Relaxed structures from a DFT study of HCHO adsorbed on Ir(211)

They can include metastable forms and reference structures, such as a clean host or a free molecule. Learned potentials proposed many of the starting structures, and made any amorphous part.

A slab (CH2Ir72O), relaxed in rev-vdW-DF2 with the first 36 atoms held:
76
Lattice="10.5678 0 0 -2.1136 10.3543 0 0 0 25" pbc="T T F"
Ir 9.511 0.863 6
Ir 7.397 2.589 6
Ir 5.284 4.314 6
Ir 3.17 6.04 6
Ir 1.057 7.766 6
Ir -1.057 9.492 6
Ir 3.523 0 6.788
Ir 1.409 1.726 6.788
Ir -0.705 3.451 6.788
Ir 7.75 5.177 6.788
Ir 5.636 6.903 6.788
Ir 3.523 8.629 6.788
Ir 5.988 0.863 7.575
Ir 3.875 2.589 7.575
Ir 1.761 4.314 7.575
Ir -0.352 6.04 7.575
Ir 8.102 7.766 7.575
Ir 5.988 9.492 7.575
Ir 0 0 8.363
Ir 8.454 1.726 8.363
Ir 6.341 3.451 8.363
Ir 4.227 5.177 8.363
Ir 2.114 6.903 8.363
Ir 0 8.629 8.363
Ir 2.466 0.863 9.151
Ir 0.352 2.589 9.151
Ir 8.806 4.314 9.151
Ir 6.693 6.04 9.151
Ir 4.579 7.766 9.151
Ir 2.466 9.492 9.151
Ir 7.045 0 9.938
Ir 4.932 1.726 9.938
Ir 2.818 3.451 9.938
Ir 0.705 5.177 9.938
Ir -1.409 6.903 9.938
Ir 7.045 8.629 9.938
Ir 9.495 0.845 10.722
Ir 7.381 2.57 10.719
Ir 5.269 4.288 10.719
Ir 3.153 6.023 10.715
Ir 1.04 7.751 10.719
Ir -1.071 9.472 10.72
Ir 1.388 1.7 11.454
Ir 9.842 3.431 11.454
Ir 7.732 5.15 11.456
Ir 5.612 6.871 11.46
Ir 3.5 8.604 11.456
Ir 1.387 10.334 11.456
Ir 5.988 0.871 12.256
Ir 3.863 2.61 12.29
Ir 1.772 4.324 12.252
Ir -0.34 6.05 12.256
Ir 8.109 7.768 12.257
Ir 5.995 9.498 12.254
Ir 0.006 -0.001 13.148
Ir 8.458 1.729 13.149
Ir 6.339 3.452 13.146
Ir 4.23 5.179 13.117
Ir 2.111 6.898 13.141
Ir 0.001 8.628 13.146
Ir 2.468 0.861 13.781
Ir 0.332 2.567 13.769
Ir 8.787 4.303 13.782
Ir 6.684 6.027 13.778
Ir 4.571 7.76 13.775
Ir 2.454 9.469 13.775
Ir 4.903 1.63 14.503
Ir 0.642 5.085 14.546
Ir 9.093 6.837 14.501
Ir 6.985 8.554 14.499
Ir 4.874 10.283 14.5
Ir 2.752 3.389 14.569
O 2.768 4.255 16.317
C 1.697 5.138 16.355
H 2.04 6.165 16.57
H 0.924 4.794 17.073

A slab (CH2Ir72O), relaxed in rev-vdW-DF2 with the first 36 atoms held:
76
Lattice="10.5678 0 0 -2.1136 10.3543 0 0 0 25" pbc="T T F"
Ir 9.511 0.863 6
Ir 7.397 2.589 6
Ir 5.284 4.314 6
Ir 3.17 6.04 6
Ir 1.057 7.766 6
Ir -1.057 9.492 6
Ir 3.523 0 6.788
Ir 1.409 1.726 6.788
Ir -0.705 3.451 6.788
Ir 7.75 5.177 6.788
Ir 5.636 6.903 6.788
Ir 3.523 8.629 6.788
Ir 5.988 0.863 7.575
Ir 3.875 2.589 7.575
Ir 1.761 4.314 7.575
Ir -0.352 6.04 7.575
Ir 8.102 7.766 7.575
Ir 5.988 9.492 7.575
Ir 0 0 8.363
Ir 8.454 1.726 8.363
Ir 6.341 3.451 8.363
Ir 4.227 5.177 8.363
Ir 2.114 6.903 8.363
Ir 0 8.629 8.363
Ir 2.466 0.863 9.151
Ir 0.352 2.589 9.151
Ir 8.806 4.314 9.151
Ir 6.693 6.04 9.151
Ir 4.579 7.766 9.151
Ir 2.466 9.492 9.151
Ir 7.045 0 9.938
Ir 4.932 1.726 9.938
Ir 2.818 3.451 9.938
Ir 0.705 5.177 9.938
Ir -1.409 6.903 9.938
Ir 7.045 8.629 9.938
Ir 9.5 0.838 10.72
Ir 7.384 2.571 10.716
Ir 5.263 4.293 10.713
Ir 3.156 6.019 10.718
Ir 1.042 7.747 10.717
Ir -1.074 9.471 10.718
Ir 1.393 1.7 11.453
Ir 9.846 3.428 11.455
Ir 7.728 5.151 11.456
Ir 5.615 6.882 11.455
Ir 3.505 8.607 11.458
Ir 1.393 10.33 11.454
Ir 5.994 0.869 12.264
Ir 3.903 2.576 12.288
Ir 1.773 4.319 12.257
Ir -0.341 6.046 12.258
Ir 8.102 7.778 12.26
Ir 5.969 9.511 12.288
Ir 0.003 0.003 13.149
Ir 8.459 1.734 13.113
Ir 6.345 3.45 13.128
Ir 4.231 5.174 13.137
Ir 2.119 6.904 13.153
Ir 0.002 8.629 13.151
Ir 2.451 0.841 13.771
Ir 0.338 2.58 13.773
Ir 8.805 4.31 13.777
Ir 6.689 6.018 13.775
Ir 4.572 7.735 13.768
Ir 2.439 9.466 13.765
Ir 2.748 3.372 14.499
Ir 0.658 5.098 14.503
Ir 9.099 6.839 14.499
Ir 7.001 8.529 14.501
Ir 4.822 1.726 14.564
Ir 4.952 10.269 14.581
O 6.231 1.228 16.064
C 4.243 10.297 16.547
H 3.313 9.743 16.72
H 5.019 10.209 17.317

A slab (CH2Ir72O), relaxed in rev-vdW-DF2 with the first 36 atoms held:
76
Lattice="10.5678 0 0 -2.1136 10.3543 0 0 0 25" pbc="T T F"
Ir 9.511 0.863 6
Ir 7.397 2.589 6
Ir 5.284 4.314 6
Ir 3.17 6.04 6
Ir 1.057 7.766 6
Ir -1.057 9.492 6
Ir 3.523 0 6.788
Ir 1.409 1.726 6.788
Ir -0.705 3.451 6.788
Ir 7.75 5.177 6.788
Ir 5.636 6.903 6.788
Ir 3.523 8.629 6.788
Ir 5.988 0.863 7.575
Ir 3.875 2.589 7.575
Ir 1.761 4.314 7.575
Ir -0.352 6.04 7.575
Ir 8.102 7.766 7.575
Ir 5.988 9.492 7.575
Ir 0 0 8.363
Ir 8.454 1.726 8.363
Ir 6.341 3.451 8.363
Ir 4.227 5.177 8.363
Ir 2.114 6.903 8.363
Ir 0 8.629 8.363
Ir 2.466 0.863 9.151
Ir 0.352 2.589 9.151
Ir 8.806 4.314 9.151
Ir 6.693 6.04 9.151
Ir 4.579 7.766 9.151
Ir 2.466 9.492 9.151
Ir 7.045 0 9.938
Ir 4.932 1.726 9.938
Ir 2.818 3.451 9.938
Ir 0.705 5.177 9.938
Ir -1.409 6.903 9.938
Ir 7.045 8.629 9.938
Ir 9.498 0.846 10.716
Ir 7.376 2.571 10.716
Ir 5.268 4.293 10.716
Ir 3.155 6.022 10.719
Ir 1.039 7.747 10.718
Ir -1.07 9.468 10.714
Ir 1.392 10.332 11.45
Ir 1.389 1.698 11.459
Ir 9.843 3.426 11.456
Ir 7.729 5.156 11.451
Ir 5.616 6.879 11.454
Ir 3.503 8.603 11.458
Ir 6.017 0.845 12.299
Ir 3.885 2.59 12.255
Ir 1.766 4.325 12.256
Ir -0.351 6.052 12.256
Ir 8.085 7.793 12.289
Ir 5.999 9.498 12.252
Ir 0.005 0.005 13.137
Ir 8.457 1.732 13.113
Ir 6.34 3.464 13.149
Ir 4.225 5.172 13.148
Ir -0.001 8.633 13.143
Ir 2.112 6.906 13.153
Ir 2.458 0.849 13.778
Ir 0.343 2.59 13.776
Ir 8.799 4.3 13.773
Ir 6.677 6.019 13.769
Ir 4.552 7.73 13.763
Ir 2.43 9.476 13.774
Ir 4.858 1.665 14.503
Ir 2.764 3.376 14.498
Ir 0.636 5.114 14.504
Ir 9.097 6.822 14.499
Ir 7.041 8.533 14.55
Ir 4.864 10.337 14.553
H 8.992 1.034 16.081
O 6.008 9.467 16.186
C 8.066 0.479 16.276
H 7.439 0.833 17.105

A slab (CH2Ir72O), relaxed in rev-vdW-DF2 with the first 36 atoms held:
76
Lattice="10.5678 0 0 -2.1136 10.3543 0 0 0 25" pbc="T T F"
Ir 9.511 0.863 6
Ir 7.397 2.589 6
Ir 5.284 4.314 6
Ir 3.17 6.04 6
Ir 1.057 7.766 6
Ir -1.057 9.492 6
Ir 3.523 0 6.788
Ir 1.409 1.726 6.788
Ir -0.705 3.451 6.788
Ir 7.75 5.177 6.788
Ir 5.636 6.903 6.788
Ir 3.523 8.629 6.788
Ir 5.988 0.863 7.575
Ir 3.875 2.589 7.575
Ir 1.761 4.314 7.575
Ir -0.352 6.04 7.575
Ir 8.102 7.766 7.575
Ir 5.988 9.492 7.575
Ir 0 0 8.363
Ir 8.454 1.726 8.363
Ir 6.341 3.451 8.363
Ir 4.227 5.177 8.363
Ir 2.114 6.903 8.363
Ir 0 8.629 8.363
Ir 2.466 0.863 9.151
Ir 0.352 2.589 9.151
Ir 8.806 4.314 9.151
Ir 6.693 6.04 9.151
Ir 4.579 7.766 9.151
Ir 2.466 9.492 9.151
Ir 7.045 0 9.938
Ir 4.932 1.726 9.938
Ir 2.818 3.451 9.938
Ir 0.705 5.177 9.938
Ir -1.409 6.903 9.938
Ir 7.045 8.629 9.938
Ir 9.497 0.843 10.715
Ir 7.374 2.569 10.719
Ir 5.269 4.295 10.719
Ir 3.156 6.021 10.722
Ir 1.041 7.748 10.72
Ir -1.068 9.472 10.719
Ir 1.39 1.698 11.456
Ir 9.837 3.421 11.46
Ir 7.727 5.154 11.456
Ir 5.62 6.878 11.454
Ir 3.502 8.602 11.454
Ir 1.394 10.329 11.456
Ir 6.011 0.856 12.29
Ir 3.883 2.59 12.256
Ir 1.766 4.322 12.254
Ir -0.351 6.047 12.257
Ir 8.109 7.779 12.256
Ir 5.996 9.503 12.252
Ir 8.455 1.728 13.117
Ir 6.341 3.449 13.146
Ir 4.23 5.182 13.149
Ir 2.112 6.909 13.148
Ir -0.001 8.629 13.146
Ir 8.45 10.351 13.141
Ir 2.446 0.847 13.775
Ir 0.348 2.579 13.775
Ir 8.795 4.303 13.778
Ir 6.686 6.018 13.782
Ir 4.562 7.742 13.769
Ir 2.464 9.493 13.781
Ir 4.843 1.678 14.503
Ir 2.759 3.38 14.5
Ir 0.643 5.103 14.499
Ir 9.108 6.825 14.501
Ir 6.968 8.549 14.546
Ir 4.884 10.276 14.569
O 7.841 0.109 16.317
C 6.808 9.591 16.356
H 7.745 10.134 16.567
H 6.626 8.768 17.078

A slab (CH2Ir72O), relaxed in rev-vdW-DF2 with the first 36 atoms held:
76
Lattice="10.5678 0 0 -2.1136 10.3543 0 0 0 25" pbc="T T F"
Ir 9.511 0.863 6
Ir 7.397 2.589 6
Ir 5.284 4.314 6
Ir 3.17 6.04 6
Ir 1.057 7.766 6
Ir -1.057 9.492 6
Ir 3.523 0 6.788
Ir 1.409 1.726 6.788
Ir -0.705 3.451 6.788
Ir 7.75 5.177 6.788
Ir 5.636 6.903 6.788
Ir 3.523 8.629 6.788
Ir 5.988 0.863 7.575
Ir 3.875 2.589 7.575
Ir 1.761 4.314 7.575
Ir -0.352 6.04 7.575
Ir 8.102 7.766 7.575
Ir 5.988 9.492 7.575
Ir 0 0 8.363
Ir 8.454 1.726 8.363
Ir 6.341 3.451 8.363
Ir 4.227 5.177 8.363
Ir 2.114 6.903 8.363
Ir 0 8.629 8.363
Ir 2.466 0.863 9.151
Ir 0.352 2.589 9.151
Ir 8.806 4.314 9.151
Ir 6.693 6.04 9.151
Ir 4.579 7.766 9.151
Ir 2.466 9.492 9.151
Ir 7.045 0 9.938
Ir 4.932 1.726 9.938
Ir 2.818 3.451 9.938
Ir 0.705 5.177 9.938
Ir -1.409 6.903 9.938
Ir 7.045 8.629 9.938
Ir 9.499 0.848 10.721
Ir 7.383 2.569 10.723
Ir 5.272 4.295 10.717
Ir 3.16 6.027 10.713
Ir 1.04 7.75 10.717
Ir -1.073 9.473 10.723
Ir 1.386 1.706 11.47
Ir 9.849 3.425 11.469
Ir 7.737 5.152 11.45
Ir 5.614 6.875 11.46
Ir 3.5 8.602 11.46
Ir 1.387 10.337 11.45
Ir 1.767 4.322 12.241
Ir 5.988 0.874 12.256
Ir 3.857 2.614 12.281
Ir -0.324 6.027 12.281
Ir 8.113 7.768 12.256
Ir 5.993 9.498 12.256
Ir 6.34 3.457 13.145
Ir 4.226 5.178 13.14
Ir 2.115 6.902 13.14
Ir 0.005 8.63 13.145
Ir 8.449 1.725 13.151
Ir -2.113 10.349 13.151
Ir 2.472 0.83 13.767
Ir 8.773 4.314 13.767
Ir 6.681 6.032 13.779
Ir 4.572 7.757 13.779
Ir 2.461 9.478 13.779
Ir 0.31 2.537 13.858
Ir 4.878 1.652 14.499
Ir 2.792 3.39 14.541
Ir 0.649 5.139 14.541
Ir 9.097 6.836 14.499
Ir 6.991 8.555 14.501
Ir 4.87 10.286 14.501
C 0.472 2.736 15.958
O 1.378 3.844 16.072
H 0.92 1.838 16.408
H -0.497 2.996 16.408

A slab (Ir72), relaxed in rev-vdW-DF2 with the first 36 atoms held:
72
Lattice="10.5678 0 0 -2.1136 10.3543 0 0 0 22.5" pbc="T T F"
Ir 9.511 0.863 6
Ir 7.397 2.589 6
Ir 5.284 4.314 6
Ir 3.17 6.04 6
Ir 1.057 7.766 6
Ir -1.057 9.492 6
Ir 3.523 0 6.788
Ir 1.409 1.726 6.788
Ir -0.705 3.451 6.788
Ir 7.75 5.177 6.788
Ir 5.636 6.903 6.788
Ir 3.523 8.629 6.788
Ir 5.988 0.863 7.575
Ir 3.875 2.589 7.575
Ir 1.761 4.314 7.575
Ir -0.352 6.04 7.575
Ir 8.102 7.766 7.575
Ir 5.988 9.492 7.575
Ir 0 0 8.363
Ir 8.454 1.726 8.363
Ir 6.341 3.451 8.363
Ir 4.227 5.177 8.363
Ir 2.114 6.903 8.363
Ir 0 8.629 8.363
Ir 2.466 0.863 9.151
Ir 0.352 2.589 9.151
Ir 8.806 4.314 9.151
Ir 6.693 6.04 9.151
Ir 4.579 7.766 9.151
Ir 2.466 9.492 9.151
Ir 7.045 0 9.938
Ir 4.932 1.726 9.938
Ir 2.818 3.451 9.938
Ir 0.705 5.177 9.938
Ir -1.409 6.903 9.938
Ir 7.045 8.629 9.938
Ir 9.496 0.845 10.719
Ir 7.383 2.57 10.719
Ir 5.269 4.296 10.719
Ir 3.156 6.022 10.719
Ir 1.042 7.747 10.719
Ir -1.072 9.473 10.719
Ir 1.387 1.698 11.455
Ir 9.841 3.424 11.455
Ir 7.728 5.15 11.454
Ir 5.614 6.876 11.454
Ir 3.5 8.601 11.455
Ir 1.387 10.327 11.455
Ir 5.993 0.868 12.255
Ir 3.879 2.594 12.254
Ir 1.766 4.32 12.255
Ir -0.348 6.045 12.254
Ir 8.106 7.771 12.255
Ir 5.993 9.497 12.255
Ir 8.453 1.724 13.148
Ir 6.34 3.449 13.149
Ir 4.225 5.175 13.149
Ir 2.112 6.901 13.149
Ir -0.002 8.627 13.149
Ir 8.453 10.352 13.15
Ir 2.454 0.848 13.777
Ir 0.341 2.575 13.777
Ir 8.795 4.301 13.777
Ir 6.681 6.026 13.777
Ir 4.568 7.751 13.777
Ir 2.454 9.478 13.777
Ir 4.87 1.651 14.499
Ir 2.757 3.377 14.499
Ir 0.643 5.102 14.499
Ir 9.098 6.828 14.499
Ir 6.984 8.554 14.499
Ir 4.87 10.279 14.499
